Relaxed surfaces of NbS3 (P21/m)

Miller indices refer to the conventional cell with roughly a = 9.8 Å, b = 3.4 Å, c = 15.1 Å, beta = 108.5°. A slab's termination, or an adsorbate's site, needn't be the most stable one. Unless it was free, the lattice is the bulk crystal's, which may come from another functional.

A (10-1) slab (6 Nb and 18 S atoms), relaxed in r2SCAN:
24
Lattice="3.3563 0 0 0 14.9645 0 0 0 22.1333" pbc="T T F"
S 2.517 13.616 7.35
S 0.839 5.412 8.085
S 0.839 8.222 8.122
S 0.839 11.023 8.199
S 0.839 3.336 8.31
S 2.517 0.229 8.674
Nb 0.839 13.379 9.226
Nb 2.517 9.528 9.367
Nb 2.517 4.537 9.765
S 2.517 7.02 10.516
S 2.517 12.102 10.568
S 2.517 2.198 10.868
S 0.839 9.494 11.265
S 0.839 4.672 11.617
S 0.839 14.555 11.565
Nb 0.839 7.155 12.368
Nb 0.839 2.164 12.766
Nb 2.517 13.277 12.908
S 0.839 11.463 13.46
S 2.517 8.356 13.823
S 2.517 0.669 13.934
S 2.517 3.47 14.011
S 2.517 6.28 14.048
S 0.839 13.041 14.783

A (10-1) slab with H added as an adsorbate (1 H, 12 Nb and 36 S atoms), relaxed in r2SCAN with the first 24 atoms held:
49
Lattice="6.7126 0 0 0 14.9645 0 0 0 22.1333" pbc="T T F"
S 2.517 13.616 6.1
S 5.873 13.616 6.1
S 0.839 5.412 6.835
S 4.195 5.412 6.835
S 0.839 8.222 6.872
S 4.195 8.222 6.872
S 0.839 11.023 6.949
S 4.195 11.023 6.949
S 0.839 3.336 7.06
S 4.195 3.336 7.06
S 2.517 0.229 7.424
S 5.873 0.229 7.424
Nb 0.839 13.379 7.976
Nb 4.195 13.379 7.976
Nb 2.517 9.528 8.117
Nb 5.873 9.528 8.117
Nb 2.517 4.537 8.515
Nb 5.873 4.537 8.515
S 2.517 7.02 9.266
S 5.873 7.02 9.266
S 2.517 12.102 9.318
S 5.873 12.102 9.318
S 2.517 2.198 9.618
S 5.873 2.198 9.618
S 0.834 9.5 10.011
S 4.201 9.5 10.011
S 0.833 14.546 10.316
S 4.202 14.546 10.316
S 0.84 4.677 10.383
S 4.194 4.677 10.383
Nb 0.839 7.185 11.119
Nb 4.196 7.185 11.119
Nb 0.789 2.114 11.481
Nb 4.245 2.114 11.481
Nb 5.874 13.247 11.659
Nb 2.517 13.272 11.663
S 0.847 11.445 12.199
S 4.188 11.445 12.199
S 2.517 8.447 12.536
S 5.874 8.375 12.597
S 5.873 0.611 12.691
S 2.517 0.67 12.671
S 5.873 3.405 12.791
S 2.517 3.556 12.779
S 5.873 6.317 12.809
S 2.517 6.433 12.879
S 0.841 13.004 13.54
S 4.194 13.004 13.54
H 2.517 2.92 13.965

A (10-1) slab with H added as an adsorbate (1 H, 12 Nb and 36 S atoms), relaxed in r2SCAN with the first 24 atoms held:
49
Lattice="6.7126 0 0 0 14.9645 0 0 0 22.1333" pbc="T T F"
S 2.517 13.616 6.1
S 5.873 13.616 6.1
S 0.839 5.412 6.835
S 4.195 5.412 6.835
S 0.839 8.222 6.872
S 4.195 8.222 6.872
S 0.839 11.023 6.949
S 4.195 11.023 6.949
S 0.839 3.336 7.06
S 4.195 3.336 7.06
S 2.517 0.229 7.424
S 5.873 0.229 7.424
Nb 0.839 13.379 7.976
Nb 4.195 13.379 7.976
Nb 2.517 9.528 8.117
Nb 5.873 9.528 8.117
Nb 2.517 4.537 8.515
Nb 5.873 4.537 8.515
S 2.517 7.02 9.266
S 5.873 7.02 9.266
S 2.517 12.102 9.318
S 5.873 12.102 9.318
S 2.517 2.198 9.618
S 5.873 2.198 9.618
S 0.849 9.504 10.008
S 4.186 9.504 10.008
S 0.843 14.543 10.315
S 4.191 14.543 10.315
S 0.835 4.674 10.389
S 4.2 4.674 10.389
Nb 0.837 7.197 11.119
Nb 4.197 7.197 11.119
Nb 0.883 2.11 11.485
Nb 4.151 2.11 11.485
Nb 2.517 13.248 11.656
Nb 5.873 13.265 11.66
S 0.836 11.444 12.195
S 4.199 11.444 12.195
H 5.873 4.549 12.337
S 5.873 8.513 12.491
S 2.517 8.379 12.609
S 2.517 0.611 12.682
S 5.873 0.659 12.68
S 2.517 3.413 12.769
S 2.517 6.321 12.801
S 5.873 3.333 12.926
S 5.873 6.548 12.959
S 0.838 12.998 13.54
S 4.197 12.998 13.54

A (10-1) slab with S added as an adsorbate (12 Nb and 37 S atoms), relaxed in r2SCAN with the first 24 atoms held:
49
Lattice="6.7126 0 0 0 14.9645 0 0 0 22.1333" pbc="T T F"
S 2.517 13.616 6.1
S 5.873 13.616 6.1
S 0.839 5.412 6.835
S 4.195 5.412 6.835
S 0.839 8.222 6.872
S 4.195 8.222 6.872
S 0.839 11.023 6.949
S 4.195 11.023 6.949
S 0.839 3.336 7.06
S 4.195 3.336 7.06
S 2.517 0.229 7.424
S 5.873 0.229 7.424
Nb 0.839 13.379 7.976
Nb 4.195 13.379 7.976
Nb 2.517 9.528 8.117
Nb 5.873 9.528 8.117
Nb 2.517 4.537 8.515
Nb 5.873 4.537 8.515
S 2.517 7.02 9.266
S 5.873 7.02 9.266
S 2.517 12.102 9.318
S 5.873 12.102 9.318
S 2.517 2.198 9.618
S 5.873 2.198 9.618
S 0.844 9.502 10.008
S 4.191 9.505 10.007
S 4.165 14.519 10.286
S 0.816 14.562 10.326
S 0.851 4.678 10.383
S 4.22 4.698 10.367
Nb 0.844 7.187 11.117
Nb 4.2 7.192 11.116
Nb 4.139 2.088 11.469
Nb 0.823 2.205 11.618
Nb 5.839 13.262 11.639
Nb 2.487 13.26 11.656
S 4.165 11.444 12.177
S 0.809 11.454 12.188
S 5.88 8.445 12.539
S 2.515 8.387 12.583
S 2.498 0.627 12.701
S 5.767 0.622 12.651
S 2.677 3.511 12.695
S 5.794 3.617 12.767
S 2.531 6.321 12.793
S 5.877 6.411 12.847
S 0.809 13.02 13.526
S 4.169 13.004 13.523
S 0.254 2.732 14.123

A (10-1) slab with S added as an adsorbate (12 Nb and 37 S atoms), relaxed in r2SCAN with the first 24 atoms held:
49
Lattice="6.7126 0 0 0 14.9645 0 0 0 22.1333" pbc="T T F"
S 2.517 13.616 6.1
S 5.873 13.616 6.1
S 0.839 5.412 6.835
S 4.195 5.412 6.835
S 0.839 8.222 6.872
S 4.195 8.222 6.872
S 0.839 11.023 6.949
S 4.195 11.023 6.949
S 0.839 3.336 7.06
S 4.195 3.336 7.06
S 2.517 0.229 7.424
S 5.873 0.229 7.424
Nb 0.839 13.379 7.976
Nb 4.195 13.379 7.976
Nb 2.517 9.528 8.117
Nb 5.873 9.528 8.117
Nb 2.517 4.537 8.515
Nb 5.873 4.537 8.515
S 2.517 7.02 9.266
S 5.873 7.02 9.266
S 2.517 12.102 9.318
S 5.873 12.102 9.318
S 2.517 2.198 9.618
S 5.873 2.198 9.618
S 0.841 9.498 10.012
S 4.194 9.498 10.012
S 0.845 14.541 10.303
S 4.19 14.541 10.303
S 0.844 4.678 10.373
S 4.19 4.678 10.373
Nb 0.839 7.17 11.119
Nb 4.195 7.17 11.119
Nb 0.876 2.14 11.504
Nb 4.159 2.14 11.504
Nb 2.517 13.262 11.654
Nb 5.873 13.287 11.657
S 0.831 11.464 12.198
S 4.203 11.464 12.198
S 2.517 8.366 12.575
S 5.873 8.394 12.557
S 2.517 0.637 12.678
S 5.873 0.682 12.662
S 2.517 3.432 12.786
S 5.873 3.599 12.779
S 2.517 6.296 12.799
S 5.873 6.326 12.802
S 0.838 13.032 13.533
S 4.196 13.032 13.533
S 5.873 3.352 14.724

A (10-1) slab (6 Nb and 18 S atoms), relaxed in RPBE:
24
Lattice="3.3563 0 0 0 14.9645 0 0 0 22.1558" pbc="T T F"
S 2.517 13.607 7.304
S 0.839 5.468 8.052
S 0.839 8.219 8.121
S 0.839 3.355 8.25
S 0.839 11.01 8.192
S 2.517 0.236 8.643
Nb 0.839 13.379 9.207
Nb 2.517 9.523 9.398
Nb 2.517 4.552 9.731
S 2.517 7.026 10.545
S 2.517 12.101 10.575
S 2.517 2.201 10.842
S 0.839 9.491 11.314
S 0.839 4.666 11.611
S 0.839 14.556 11.58
Nb 0.839 7.14 12.425
Nb 0.839 2.169 12.758
Nb 2.517 13.278 12.949
S 0.839 11.457 13.513
S 2.517 8.337 13.906
S 2.517 0.682 13.963
S 2.517 3.473 14.035
S 2.517 6.224 14.104
S 0.839 13.049 14.852

A (10-1) slab with N added as an adsorbate (1 N, 12 Nb and 36 S atoms), relaxed in RPBE with the first 26 atoms held:
49
Lattice="6.7126 0 0 0 14.9645 0 0 0 22.1558" pbc="T T F"
S 2.517 13.607 6.054
S 5.873 13.607 6.054
S 0.839 5.468 6.802
S 4.195 5.468 6.802
S 0.839 8.219 6.871
S 4.195 8.219 6.871
S 0.839 11.01 6.942
S 4.195 11.01 6.942
S 0.839 3.355 7
S 4.195 3.355 7
S 2.517 0.236 7.393
S 5.873 0.236 7.393
Nb 0.839 13.379 7.957
Nb 4.195 13.379 7.957
Nb 2.517 9.523 8.148
Nb 5.873 9.523 8.148
Nb 2.517 4.552 8.481
Nb 5.873 4.552 8.481
S 2.517 7.026 9.295
S 5.873 7.026 9.295
S 2.517 12.101 9.325
S 5.873 12.101 9.325
S 2.517 2.201 9.592
S 5.873 2.201 9.592
S 0.839 9.491 10.064
S 4.195 9.491 10.064
S 0.83 4.701 10.335
S 0.829 14.52 10.311
S 4.192 4.67 10.372
S 4.178 14.566 10.351
Nb 4.203 7.141 11.17
Nb 0.83 7.153 11.16
Nb 0.946 2.12 11.526
Nb 4.146 2.216 11.593
Nb 2.503 13.244 11.703
Nb 5.861 13.271 11.702
S 0.819 11.426 12.231
S 4.19 11.431 12.236
N 2.396 3.268 12.414
S 5.884 0.683 12.732
S 6.059 3.498 12.741
S 2.516 8.269 12.716
S 5.864 8.336 12.658
S 2.485 0.575 12.765
S 2.514 6.209 12.823
S 5.892 6.21 12.831
S 0.822 13.001 13.597
S 4.19 13.007 13.6
S 3.316 3.13 13.782

A (10-1) slab with N added as an adsorbate (1 N, 12 Nb and 36 S atoms), relaxed in RPBE with the first 26 atoms held:
49
Lattice="6.7126 0 0 0 14.9645 0 0 0 22.1558" pbc="T T F"
S 2.517 13.607 6.054
S 5.873 13.607 6.054
S 0.839 5.468 6.802
S 4.195 5.468 6.802
S 0.839 8.219 6.871
S 4.195 8.219 6.871
S 0.839 11.01 6.942
S 4.195 11.01 6.942
S 0.839 3.355 7
S 4.195 3.355 7
S 2.517 0.236 7.393
S 5.873 0.236 7.393
Nb 0.839 13.379 7.957
Nb 4.195 13.379 7.957
Nb 2.517 9.523 8.148
Nb 5.873 9.523 8.148
Nb 2.517 4.552 8.481
Nb 5.873 4.552 8.481
S 2.517 7.026 9.295
S 5.873 7.026 9.295
S 2.517 12.101 9.325
S 5.873 12.101 9.325
S 2.517 2.201 9.592
S 5.873 2.201 9.592
S 0.839 9.491 10.064
S 4.195 9.491 10.064
S 4.195 14.579 10.339
S 0.839 4.672 10.359
S 4.194 4.672 10.36
S 0.87 14.497 10.408
Nb 0.839 7.147 11.176
Nb 4.196 7.148 11.175
Nb 0.828 2.184 11.485
Nb 4.182 2.187 11.497
Nb 5.791 13.271 11.742
Nb 2.629 13.225 11.83
S 4.218 11.33 12.267
S 0.828 11.504 12.293
S 2.51 0.732 12.708
S 5.864 0.717 12.71
S 2.518 8.345 12.655
S 5.875 8.341 12.658
S 2.501 3.467 12.792
S 5.868 3.482 12.785
S 5.872 6.22 12.844
S 2.515 6.235 12.85
N 3.452 12.09 13.622
S 0.796 13.115 13.59
S 4.326 13.569 13.73

A (10-1) slab (12 Nb and 36 S atoms), relaxed in RPBE with the first 26 atoms held:
48
Lattice="6.7126 0 0 0 14.9645 0 0 0 22.1558" pbc="T T F"
S 2.517 13.607 6.054
S 5.873 13.607 6.054
S 0.839 5.468 6.802
S 4.195 5.468 6.802
S 0.839 8.219 6.871
S 4.195 8.219 6.871
S 0.839 11.01 6.942
S 4.195 11.01 6.942
S 0.839 3.355 7
S 4.195 3.355 7
S 2.517 0.236 7.393
S 5.873 0.236 7.393
Nb 0.839 13.379 7.957
Nb 4.195 13.379 7.957
Nb 2.517 9.523 8.148
Nb 5.873 9.523 8.148
Nb 2.517 4.552 8.481
Nb 5.873 4.552 8.481
S 2.517 7.026 9.295
S 5.873 7.026 9.295
S 2.517 12.101 9.325
S 5.873 12.101 9.325
S 2.517 2.201 9.592
S 5.873 2.201 9.592
S 0.839 9.491 10.064
S 4.195 9.491 10.064
S 0.839 14.555 10.327
S 4.194 14.555 10.328
S 0.837 4.668 10.36
S 4.194 4.667 10.361
Nb 0.839 7.14 11.177
Nb 4.195 7.141 11.177
Nb 0.837 2.17 11.508
Nb 4.195 2.171 11.507
Nb 2.518 13.277 11.699
Nb 5.874 13.277 11.699
S 0.839 11.457 12.251
S 4.196 11.458 12.251
S 2.517 0.684 12.71
S 5.873 0.683 12.713
S 2.517 8.335 12.658
S 5.874 8.334 12.658
S 2.516 3.478 12.787
S 5.872 3.474 12.789
S 2.517 6.213 12.844
S 5.873 6.213 12.842
S 0.84 13.046 13.6
S 4.195 13.047 13.6

A (10-1) slab (12 Nb and 36 S atoms), relaxed in r2SCAN+rVV10:
48
Lattice="3.3563 0 0 0 14.9645 0 0 0 31.1509" pbc="T T F"
S 2.517 13.612 7.347
S 0.839 5.396 8.104
S 0.839 8.203 8.13
S 0.839 11.01 8.198
S 0.839 3.318 8.336
S 2.517 0.222 8.675
Nb 0.839 13.37 9.22
Nb 2.517 9.513 9.369
Nb 2.517 4.523 9.785
S 2.517 7.004 10.521
S 2.517 12.09 10.554
S 2.517 2.189 10.883
S 0.839 9.477 11.264
S 0.839 14.553 11.549
S 0.839 4.656 11.637
Nb 0.839 7.136 12.372
Nb 0.839 2.158 12.774
Nb 2.517 13.263 12.874
S 0.839 11.441 13.388
S 2.517 8.34 13.812
S 2.517 0.651 13.933
S 2.517 3.462 14.037
S 2.517 6.264 14.055
S 0.839 13.009 14.735
S 2.517 10.375 16.416
S 0.839 2.156 17.096
S 0.839 4.958 17.114
S 0.839 7.769 17.218
S 0.839 0.08 17.339
S 2.517 11.943 17.762
Nb 0.839 10.122 18.276
Nb 2.517 6.262 18.377
Nb 2.517 1.284 18.778
S 2.517 3.764 19.514
S 2.517 8.831 19.601
S 2.517 13.907 19.887
S 0.839 6.231 20.268
S 0.839 1.416 20.63
S 0.839 11.295 20.597
Nb 0.839 3.896 21.366
Nb 0.839 13.871 21.782
Nb 2.517 10.014 21.931
S 0.839 8.198 22.476
S 2.517 5.102 22.815
S 2.517 0.217 23.021
S 2.517 3.024 23.047
S 2.517 12.375 22.953
S 0.839 9.772 23.803

A (20-3) slab (18 Nb and 54 S atoms), relaxed in r2SCAN+rVV10 with the first 46 atoms held:
72
Lattice="3.3563 0 0 0 34.4024 0 0 0 31.3331" pbc="T T F"
S 0.839 19.257 11.614
S 0.839 7.93 11.793
S 2.517 10.623 11.829
S 2.517 33.108 12.099
Nb 0.839 5.387 12.261
S 0.839 21.967 12.34
S 2.517 1.399 12.933
Nb 2.517 17.979 13.012
S 2.517 27.397 13.088
S 0.839 24.66 13.173
S 0.839 12.743 13.443
S 2.517 15.436 13.48
S 2.517 4.109 13.658
Nb 2.517 22.899 13.895
S 2.517 6.177 13.963
S 0.839 9.26 14.39
Nb 2.517 11.152 14.379
S 2.517 20.183 14.356
S 0.839 17.625 14.836
Nb 0.839 26.656 14.813
S 2.517 28.547 14.802
S 0.839 31.631 15.229
Nb 0.839 14.909 15.297
S 0.839 33.699 15.534
S 0.839 22.372 15.712
S 2.517 25.065 15.748
S 2.517 13.148 16.019
S 0.839 10.411 16.104
Nb 0.839 19.829 16.18
S 0.839 2.006 16.259
S 2.517 15.841 16.852
Nb 2.517 32.421 16.931
S 2.517 7.437 17.007
S 0.839 4.7 17.093
S 0.839 27.185 17.363
S 2.517 29.878 17.399
S 2.517 18.551 17.578
Nb 2.517 2.939 17.815
S 2.517 20.619 17.882
S 2.517 0.223 18.275
S 0.839 23.702 18.31
Nb 2.517 25.594 18.298
Nb 0.839 6.695 18.733
S 2.517 8.587 18.721
S 0.839 32.067 18.756
Nb 0.839 29.351 19.216
S 0.839 2.545 7.461
S 0.839 4.602 7.72
S 0.839 7.485 8.445
Nb 2.517 3.363 9.149
S 2.517 12.933 9.138
S 0.839 10.202 9.256
S 2.517 0.785 9.628
Nb 2.517 8.439 9.968
S 2.517 5.675 10.429
S 2.517 14.101 10.835
Nb 0.839 12.206 10.878
S 0.839 3.112 10.974
S 0.839 17.186 11.304
Nb 0.839 0.395 11.49
S 2.517 5.049 19.579
S 0.839 2.412 19.651
S 2.517 27.592 19.932
S 0.839 24.845 20.03
Nb 0.839 34.268 20.103
S 2.517 30.287 20.76
S 0.839 7.334 21.289
S 2.517 32.986 21.497
S 2.517 0.654 21.815
Nb 2.517 5.651 21.97
S 0.839 3.766 22.164
S 0.839 5.089 23.786

A (20-1) slab (18 Nb and 54 S atoms), relaxed in r2SCAN+rVV10 with the first 47 atoms held:
72
Lattice="3.3563 0 0 0 28.1384 0 0 0 33.0217" pbc="T T F"
Nb 2.517 23.87 12.047
S 0.839 19.575 12.182
S 2.517 26.701 12.379
S 0.839 1.223 12.539
S 2.517 8.349 12.736
Nb 0.839 4.054 12.871
S 0.839 17.688 13.081
S 2.517 5.695 13.643
S 2.517 12.979 13.662
S 0.839 24.445 13.85
S 2.517 21.871 13.943
Nb 2.517 19.292 14.055
Nb 2.517 0.423 14.202
S 2.517 14.889 14.445
S 2.517 2.994 14.451
S 0.839 10.753 15.258
S 0.839 26.997 15.265
Nb 0.839 13.324 15.508
Nb 0.839 22.594 15.655
S 0.839 20.015 15.767
S 2.517 17.441 15.86
S 0.839 0.768 16.047
S 0.839 8.053 16.067
S 2.517 24.198 16.628
Nb 2.517 9.693 16.839
S 0.839 5.398 16.974
S 2.517 12.525 17.171
S 0.839 15.185 17.331
S 2.517 22.311 17.528
Nb 0.839 18.016 17.663
S 0.839 3.512 17.874
S 2.517 19.657 18.435
S 2.517 26.941 18.455
S 0.839 10.268 18.642
S 2.517 7.695 18.735
Nb 2.517 5.116 18.847
Nb 2.517 14.385 18.994
S 2.517 0.713 19.237
S 2.517 16.956 19.244
S 0.839 12.82 20.057
S 0.839 24.715 20.051
Nb 0.839 27.286 20.3
Nb 0.839 8.417 20.447
S 0.839 5.838 20.559
S 2.517 3.265 20.652
S 0.839 14.73 20.84
S 0.839 22.015 20.859
S 0.839 5.704 7.441
S 0.839 3.832 8.227
S 2.517 27.128 8.852
S 2.517 8.015 9.089
Nb 2.517 5.403 9.316
S 2.517 0.906 9.601
S 0.839 24.931 10.471
Nb 0.839 27.494 10.706
Nb 0.839 8.476 10.855
S 2.517 3.478 11.051
S 0.839 6.011 11.056
S 0.839 22.236 11.285
S 2.517 10.178 11.655
S 2.517 10.023 21.434
Nb 2.517 23.655 21.586
S 2.517 26.456 21.95
S 0.839 0.979 22.139
S 2.517 8.131 22.319
Nb 0.839 3.794 22.472
S 2.517 5.426 23.229
S 0.839 23.993 23.358
Nb 2.517 0.129 23.787
S 2.517 2.712 24.041
S 0.839 26.663 24.794
S 0.839 0.44 25.629
